Relaxed structures: Fm-3m Pt(110) on P21/m Bi2In4S9(001)

4 cells of Pt(110) on 1 of Bi2In4S9(001), with [001] along [010]; the film is strained by +0.0% and −0.3% in the plane and +0.5% along its normal. The learned potential PET-MAD placed the film on the substrate, for up to three pairs of terminations. DFT then relaxed up to 6 Å on each side of the interface, with the rest of the substrate held and the rest of the film rigid, and the same atoms of each slab alone.

The slab of P21/m Bi2In4S9(001) alone (8 Bi, 16 In and 36 S atoms), relaxed in r2SCAN+rVV10:
60
Lattice="3.9248 0 0 0 11.127 0 0 0 44.8" pbc="T T F"
S 2.934 2.212 6.853
S 0.987 8.761 7.368
In 0.974 3.622 7.735
S 2.939 5.414 8.152
Bi 0.988 0.069 8.268
In 2.947 7.975 8.969
S 2.95 10.498 9.928
S 0.979 2.996 10.212
S 0.984 7.207 10.518
In 2.941 4.548 10.596
Bi 0.981 10.96 12.642
S 2.944 1.674 12.988
S 2.944 5.205 12.973
In 0.981 6.854 13.015
S 2.944 8.853 13.365
S 0.981 10.969 15.231
In 2.944 1.841 15.581
S 0.981 3.49 15.623
S 0.981 7.021 15.608
Bi 2.944 8.863 15.954
In 0.981 4.766 17.707
S 2.944 0.719 17.826
S 2.944 6.057 18.496
S 0.981 9.226 19.349
In 0.981 0.733 19.433
S 0.981 3.285 19.821
In 2.944 4.758 20.845
Bi 2.944 8.914 21.151
S 2.944 0.433 21.326
S 0.981 6.323 21.668
S 2.944 3.588 23.126
S 0.981 9.478 23.468
Bi 0.981 0.997 23.644
In 0.981 5.153 23.949
S 2.944 6.626 24.973
S 2.944 0.685 25.445
In 2.944 9.178 25.361
S 0.981 3.854 26.298
S 0.981 9.192 26.968
In 2.944 5.145 27.087
Bi 0.981 1.049 28.841
S 2.944 2.89 29.186
S 2.944 6.421 29.171
In 0.981 8.07 29.213
S 2.944 10.069 29.563
S 0.981 1.058 31.429
In 2.944 3.057 31.779
S 0.981 4.706 31.821
S 0.981 8.237 31.806
Bi 2.944 10.078 32.152
In 0.983 5.38 34.192
S 2.945 2.719 34.29
S 2.945 6.934 34.585
S 0.983 10.536 34.862
In 0.983 1.938 35.838
Bi 2.946 9.831 36.525
S 0.983 4.506 36.642
In 2.946 6.288 37.059
S 2.946 1.144 37.437
S 0.983 7.72 37.918

The strained slab of Fm-3m Pt(110) alone (36 Pt atoms), relaxed in r2SCAN+rVV10:
36
Lattice="3.9248 0 0 0 11.127 0 0 0 24" pbc="T T F"
Pt 0.869 0.941 6.588
Pt 0.869 3.723 6.588
Pt 0.869 6.505 6.588
Pt 0.869 9.287 6.588
Pt 2.831 2.332 7.771
Pt 2.831 5.114 7.771
Pt 2.831 7.895 7.772
Pt 2.831 10.677 7.772
Pt 0.867 0.941 9.265
Pt 0.867 3.723 9.265
Pt 0.867 6.504 9.265
Pt 0.867 9.286 9.265
Pt 2.829 2.332 10.618
Pt 2.829 5.114 10.618
Pt 2.829 7.895 10.619
Pt 2.829 10.677 10.619
Pt 0.867 0.942 12.008
Pt 0.867 3.723 12.008
Pt 0.867 6.505 12.008
Pt 0.867 9.287 12.008
Pt 2.829 2.332 13.376
Pt 2.829 5.114 13.376
Pt 2.829 7.895 13.376
Pt 2.829 10.677 13.376
Pt 0.868 0.941 14.766
Pt 0.868 3.723 14.766
Pt 0.868 6.504 14.766
Pt 0.868 9.286 14.766
Pt 2.834 2.33 16.265
Pt 2.834 5.112 16.265
Pt 2.834 7.893 16.265
Pt 2.834 10.675 16.265
Pt 0.873 0.938 17.45
Pt 0.873 3.72 17.45
Pt 0.873 6.501 17.45
Pt 0.873 9.283 17.45

The interface (8 Bi, 16 In, 36 Pt and 36 S atoms), relaxed in r2SCAN+rVV10:
96
Lattice="3.9248 0 0 0 11.127 0 0 0 57.6" pbc="T T F"
S 2.253 0.038 7.021
S 3.44 3.932 7.443
In 1.527 2.415 7.467
In 0.333 10.594 8.67
S 0.827 8.088 8.78
S 0.979 1.736 9.812
In 3.086 3.481 10.289
Bi 2.799 7.756 10.623
S 2.897 10.298 10.855
S 1.104 5.033 10.979
S 2.944 2.372 12.596
S 0.981 8.262 12.938
Bi 0.981 10.908 13.113
In 0.981 3.938 13.419
S 2.944 5.41 14.443
In 2.944 7.962 14.831
S 2.944 10.596 14.914
S 0.981 2.639 15.768
S 0.981 7.976 16.437
In 2.944 3.929 16.556
Bi 0.981 10.96 18.31
S 2.944 5.205 18.641
S 2.944 1.674 18.656
In 0.981 6.854 18.683
S 2.944 8.853 19.033
S 0.981 10.969 20.899
In 2.944 1.841 21.249
S 0.981 3.49 21.291
S 0.981 7.021 21.276
Bi 2.944 8.863 21.621
In 0.981 4.766 23.375
S 2.944 0.719 23.494
S 2.944 6.057 24.164
S 0.981 9.226 25.017
In 0.981 0.733 25.101
S 0.981 3.285 25.489
In 2.944 4.758 26.513
Bi 2.944 8.914 26.819
S 2.944 0.433 26.994
S 0.981 6.323 27.336
S 2.944 3.588 28.794
S 0.981 9.478 29.136
Bi 0.981 0.997 29.312
In 0.981 5.153 29.617
S 2.944 6.626 30.641
In 2.944 9.178 31.029
S 2.944 0.685 31.113
S 0.981 3.854 31.966
S 0.981 9.192 32.636
In 2.944 5.145 32.755
Bi 1.046 1.021 34.493
S 2.933 2.829 34.755
S 3.035 6.413 34.825
In 1.103 8.075 34.908
S 2.855 10.063 35.295
S 0.779 1.326 37.297
In 3.002 3.251 37.375
S 1.037 4.836 37.365
S 0.516 7.656 37.522
Bi 3.519 10.045 37.93
Pt 1.697 1.88 39.424
Pt 1.583 4.731 39.597
Pt 1.58 7.516 39.555
Pt 1.607 10.269 39.758
Pt 3.574 3.306 40.841
Pt 3.539 6.108 40.897
Pt 3.604 0.573 40.967
Pt 3.57 8.873 41.017
Pt 1.629 1.969 42.273
Pt 1.597 4.716 42.291
Pt 1.597 7.48 42.316
Pt 1.613 10.295 42.437
Pt 3.587 0.585 43.74
Pt 3.58 3.345 43.7
Pt 3.57 6.106 43.72
Pt 3.575 8.88 43.763
Pt 1.62 1.946 45.127
Pt 1.62 4.728 45.127
Pt 1.62 7.51 45.127
Pt 1.62 10.292 45.127
Pt 3.583 0.555 46.495
Pt 3.583 3.337 46.495
Pt 3.583 6.119 46.495
Pt 3.583 8.9 46.495
Pt 1.621 1.946 47.885
Pt 1.621 4.728 47.885
Pt 1.621 7.509 47.885
Pt 1.621 10.291 47.885
Pt 3.588 0.553 49.384
Pt 3.588 3.335 49.384
Pt 3.588 6.117 49.384
Pt 3.588 8.899 49.384
Pt 1.627 1.943 50.569
Pt 1.627 4.725 50.569
Pt 1.627 7.506 50.569
Pt 1.627 10.288 50.569

The slab of P21/m Bi2In4S9(001) alone (8 Bi, 16 In and 36 S atoms), relaxed in r2SCAN+rVV10:
60
Lattice="3.9248 0 0 0 11.127 0 0 0 44.8" pbc="T T F"
S 2.253 0.038 6.878
In 1.527 2.415 7.324
S 3.44 3.932 7.3
In 0.333 10.594 8.527
S 0.827 8.088 8.636
S 0.979 1.736 9.669
In 3.086 3.481 10.145
Bi 2.799 7.756 10.479
S 2.897 10.298 10.712
S 1.104 5.033 10.836
S 2.944 2.372 12.453
S 0.981 8.262 12.795
Bi 0.981 10.908 12.97
In 0.981 3.938 13.275
S 2.944 5.41 14.299
In 2.944 7.962 14.687
S 2.944 10.596 14.771
S 0.981 2.639 15.624
S 0.981 7.976 16.294
In 2.944 3.929 16.413
Bi 0.981 10.96 18.167
S 2.944 1.674 18.512
S 2.944 5.205 18.498
In 0.981 6.854 18.54
S 2.944 8.853 18.89
S 0.981 10.969 20.755
In 2.944 1.841 21.105
S 0.981 3.49 21.147
S 0.981 7.021 21.133
Bi 2.944 8.863 21.478
In 0.981 4.766 23.232
S 2.944 0.719 23.351
S 2.944 6.057 24.021
S 0.981 9.226 24.874
In 0.981 0.733 24.958
S 0.981 3.285 25.345
In 2.944 4.758 26.37
Bi 2.944 8.914 26.675
S 2.944 0.433 26.85
S 0.981 6.323 27.192
S 2.944 3.588 28.651
S 0.981 9.478 28.993
Bi 0.981 0.997 29.168
In 0.981 5.153 29.474
S 2.944 6.626 30.498
In 2.944 9.178 30.886
S 2.944 0.685 30.969
S 0.981 3.854 31.822
S 0.981 9.192 32.492
In 2.944 5.145 32.611
Bi 1.006 1.139 34.443
S 2.944 3.002 34.647
S 2.917 6.437 34.7
In 0.956 8.072 34.741
S 2.995 10.171 35.007
S 1.113 1.19 37.049
In 2.366 3.58 37.069
S 1.03 8.299 37.29
Bi 2.9 10.149 37.529
S 0.4 4.65 37.976

The interface (8 Bi, 16 In, 36 Pt and 36 S atoms), relaxed in r2SCAN+rVV10:
96
Lattice="3.9248 0 0 0 11.127 0 0 0 64" pbc="T T F"
Bi 0.971 10.991 7.559
S 2.934 1.51 7.92
S 0.973 10.216 9.924
In 2.935 0.742 10.825
S 0.974 2.454 10.847
In 0.979 3.542 13.017
S 2.941 10.638 12.984
S 2.941 4.879 13.682
S 0.98 8.017 14.598
In 0.979 10.613 14.611
S 0.981 2.07 15.045
In 2.944 3.542 16.069
Bi 2.944 7.698 16.375
S 2.944 10.344 16.55
S 0.981 5.108 16.892
S 2.944 2.372 18.351
S 0.981 8.262 18.692
Bi 0.981 10.908 18.868
In 0.981 3.938 19.173
S 2.944 5.41 20.197
In 2.944 7.962 20.585
S 2.944 10.596 20.669
S 0.981 2.639 21.522
S 0.981 7.976 22.192
In 2.944 3.929 22.311
Bi 0.981 10.96 24.065
S 2.944 1.674 24.41
S 2.944 5.205 24.395
In 0.981 6.854 24.438
S 2.944 8.853 24.787
S 0.981 10.969 26.653
In 2.944 1.841 27.003
S 0.981 3.49 27.045
S 0.981 7.021 27.03
Bi 2.944 8.863 27.376
In 0.981 4.766 29.13
S 2.944 0.719 29.249
S 2.944 6.057 29.919
S 0.981 9.226 30.772
In 0.981 0.733 30.855
S 0.981 3.285 31.243
In 2.944 4.758 32.267
Bi 2.944 8.914 32.573
S 2.944 0.433 32.748
S 0.981 6.323 33.09
S 2.944 3.588 34.549
S 0.981 9.478 34.891
Bi 0.981 0.997 35.066
In 0.981 5.153 35.371
S 2.944 6.695 36.326
S 2.944 0.714 36.845
In 2.943 9.255 36.799
S 0.981 3.938 37.811
In 2.944 5.313 38.417
S 0.981 9.179 38.42
S 2.945 6.331 40.644
In 0.983 8.062 40.62
S 2.944 9.692 41.383
S 0.967 7.286 43.669
Bi 2.932 10.509 43.842
Pt 0.969 8.917 45.224
Pt 0.968 0.587 45.355
Pt 0.968 3.302 45.529
Pt 0.968 6.04 45.457
Pt 2.93 1.897 46.733
Pt 2.93 4.682 46.746
Pt 2.931 7.482 46.774
Pt 2.93 10.239 46.816
Pt 0.968 8.848 48.15
Pt 0.968 0.527 48.182
Pt 0.968 3.284 48.233
Pt 0.968 6.038 48.181
Pt 2.93 1.882 49.571
Pt 2.93 4.688 49.582
Pt 2.93 7.466 49.56
Pt 2.93 10.232 49.576
Pt 0.967 0.504 50.969
Pt 0.967 3.286 50.969
Pt 0.967 6.067 50.969
Pt 0.967 8.849 50.969
Pt 2.93 1.894 52.336
Pt 2.93 4.676 52.336
Pt 2.93 7.458 52.336
Pt 2.93 10.239 52.336
Pt 0.969 0.503 53.726
Pt 0.969 3.285 53.726
Pt 0.969 6.067 53.726
Pt 0.969 8.849 53.726
Pt 2.935 1.892 55.226
Pt 2.935 4.674 55.226
Pt 2.935 7.456 55.226
Pt 2.935 10.238 55.226
Pt 0.974 0.5 56.41
Pt 0.974 3.282 56.41
Pt 0.974 6.064 56.41
Pt 0.974 8.846 56.41

The slab of P21/m Bi2In4S9(001) alone (8 Bi, 16 In and 36 S atoms), relaxed in r2SCAN+rVV10:
60
Lattice="3.9248 0 0 0 11.127 0 0 0 50.4" pbc="T T F"
Bi 0.971 10.991 7.029
S 2.934 1.51 7.39
S 0.973 10.216 9.393
In 2.935 0.742 10.295
S 0.974 2.454 10.316
In 0.979 3.542 12.486
S 2.941 10.638 12.454
S 2.941 4.879 13.152
S 0.98 8.017 14.068
In 0.979 10.613 14.081
S 0.981 2.07 14.515
In 2.944 3.542 15.539
Bi 2.944 7.698 15.844
S 2.944 10.344 16.02
S 0.981 5.108 16.362
S 2.944 2.372 17.82
S 0.981 8.262 18.162
Bi 0.981 10.908 18.337
In 0.981 3.938 18.643
S 2.944 5.41 19.667
In 2.944 7.962 20.055
S 2.944 10.596 20.139
S 0.981 2.639 20.992
S 0.981 7.976 21.662
In 2.944 3.929 21.781
Bi 0.981 10.96 23.534
S 2.944 1.674 23.88
S 2.944 5.205 23.865
In 0.981 6.854 23.907
S 2.944 8.853 24.257
S 0.981 10.969 26.123
In 2.944 1.841 26.473
S 0.981 3.49 26.515
S 0.981 7.021 26.5
Bi 2.944 8.863 26.846
In 0.981 4.766 28.599
S 2.944 0.719 28.719
S 2.944 6.057 29.388
S 0.981 9.226 30.242
In 0.981 0.733 30.325
S 0.981 3.285 30.713
In 2.944 4.758 31.737
Bi 2.944 8.914 32.043
S 2.944 0.433 32.218
S 0.981 6.323 32.56
S 2.944 3.588 34.019
S 0.981 9.478 34.361
Bi 0.981 0.997 34.536
In 0.981 5.153 34.841
S 2.944 6.695 35.805
S 2.944 0.711 36.316
In 2.945 9.254 36.291
S 0.981 3.89 37.243
In 2.944 5.255 37.85
S 0.982 9.231 37.937
S 2.944 6.284 40.059
In 0.982 7.99 40.066
S 2.945 9.624 41.02
S 0.982 7.172 43.031
Bi 2.945 8.83 43.367
